Relaxed surfaces of LiBeSb (F-43m)

Miller indices refer to the conventional cell with roughly a = 5.7 Å. A slab's termination, or an adsorbate's site, needn't be the most stable one. Unless it was free, the lattice is the bulk crystal's, which may come from another functional.

A (111) slab (5 Be, 5 Li and 5 Sb atoms), relaxed in r2SCAN+rVV10 with the first 7 atoms held:
15
Lattice="4.1468 0 0 -2.0734 3.5912 0 0 0 30.3627" pbc="T T F"
Sb 0 0 12.219
Be 0 2.394 13.065
Li 2.073 1.197 13.912
Sb 0 2.394 15.605
Be 2.073 1.197 16.451
Li 0 0 17.298
Sb 2.073 1.197 18.99
Li 0 0 7.306
Sb 2.073 1.197 8.793
Be 0 0 9.706
Li 0 2.394 10.516
Be 0 0 19.855
Li 0 2.394 20.545
Sb 0 0 22.454
Be 0 2.394 22.897

A (110) slab (8 Be, 8 Li and 8 Sb atoms), relaxed in r2SCAN+rVV10:
24
Lattice="4.1468 0 0 0 5.8644 0 0 0 28.7938" pbc="T T F"
Sb 0 2.944 7.047
Li 0 5.811 7.023
Be 2.073 1.746 7.409
Sb 2.073 5.826 9.149
Be 0 4.362 9.193
Li 2.073 3.027 9.389
Be 2.073 1.425 11.287
Sb 0 2.892 11.307
Li 0 5.814 11.261
Sb 2.073 5.818 13.346
Li 2.073 2.895 13.372
Be 0 4.356 13.368
Be 2.073 1.424 15.426
Sb 0 2.886 15.448
Li 0 5.828 15.422
Li 2.073 2.882 17.532
Be 0 4.357 17.507
Sb 2.073 5.824 17.487
Li 0 0.095 19.405
Be 2.073 1.43 19.601
Sb 0 2.894 19.645
Be 0 4.678 21.385
Sb 2.073 0.011 21.747
Li 2.073 2.879 21.77

A (331) slab (10 Be, 10 Li and 10 Sb atoms), relaxed in r2SCAN+rVV10 with the first 10 atoms held:
30
Lattice="4.1468 0 0 2.0734 9.0377 0 0 0 27.3976" pbc="T T F"
Sb 2.073 7.135 11.849
Be 4.147 5.708 12.185
Li 2.073 4.281 12.522
Sb 2.073 1.427 13.194
Be 0 0 13.531
Li 4.147 7.611 13.867
Sb 4.147 4.757 14.54
Be 2.073 3.33 14.876
Li 4.147 1.903 15.212
Sb 2.073 8.086 15.885
Li 2.073 8.904 7.167
Sb 2.073 6.19 7.726
Be 4.147 5.125 8.377
Li 2.073 3.403 8.513
Sb 2.073 0.517 9.063
Be 2.073 8.113 9.493
Li 4.147 6.891 9.969
Sb 4.147 3.779 10.475
Be 2.073 2.358 10.823
Li 4.147 0.933 11.165
Be 4.147 6.67 16.221
Li 2.073 5.319 16.381
Sb 2.073 2.389 17.263
Be 4.147 0.961 17.611
Li 4.147 8.643 17.795
Be 2.073 4.451 18.602
Sb 4.147 5.698 18.699
Li 4.147 2.75 19.445
Sb 4.147 0.051 19.957
Be 4.147 7.834 19.973

A (210) slab (20 Be, 20 Li and 20 Sb atoms), relaxed in r2SCAN+rVV10 with the first 22 atoms held:
60
Lattice="7.1824 0 0 -2.3941 10.707 0 0 0 27.3933" pbc="T T F"
Li 4.788 1.071 11.73
Sb 5.985 3.747 11.73
Li 0 6.424 11.73
Sb 1.197 9.101 11.73
Be 3.591 3.212 12.385
Be -1.197 8.566 12.385
Sb 0 0 13.041
Li 1.197 2.677 13.041
Sb 2.394 5.353 13.041
Li 3.591 8.03 13.041
Be 0 4.818 13.697
Be 2.394 10.172 13.697
Sb 3.591 1.606 14.352
Li 4.788 4.283 14.352
Sb -1.197 6.96 14.352
Li 0 9.636 14.352
Be 1.197 1.071 15.008
Be 3.591 6.424 15.008
Li 5.985 0.535 15.664
Sb 0 3.212 15.664
Li 1.197 5.889 15.664
Sb 2.394 8.566 15.664
Li 2.548 1.693 7.396
Li -0.692 7.098 7.601
Sb 4.748 4.483 7.652
Sb -0.047 9.79 7.66
Be 5.375 2.308 7.938
Li 2.118 8.413 8.642
Be 5.041 9.291 8.614
Be 2.648 3.97 8.758
Sb 5.96 0.431 9.128
Sb 1.234 5.86 9.099
Li 0.12 3.35 9.233
Be 1.173 10.675 9.699
Be -1.153 5.402 9.771
Sb 4.787 7.533 10.34
Sb 2.401 2.121 10.372
Li -1.058 10.231 10.531
Li 3.736 4.972 10.621
Be 2.393 7.013 11.043
Be 0.003 1.615 11.086
Be 4.818 2.694 16.341
Be 0.028 8.019 16.351
Li 2.392 2.302 16.841
Li 4.771 7.663 16.836
Sb 3.591 4.819 17.027
Sb -1.15 10.198 17.034
Be 1.173 4.281 17.621
Be 3.637 9.66 17.701
Sb 4.779 1.015 18.304
Sb -0.059 6.358 18.282
Li 1.384 8.821 18.478
Li 6.009 3.558 18.634
Be 4.745 6.202 18.696
Be 2.412 0.815 18.779
Be -0.049 1.002 18.837
Li 2.272 5.736 19.605
Sb 1.361 2.732 19.675
Sb 3.751 8.139 19.722
Li -0.928 7.756 20.452
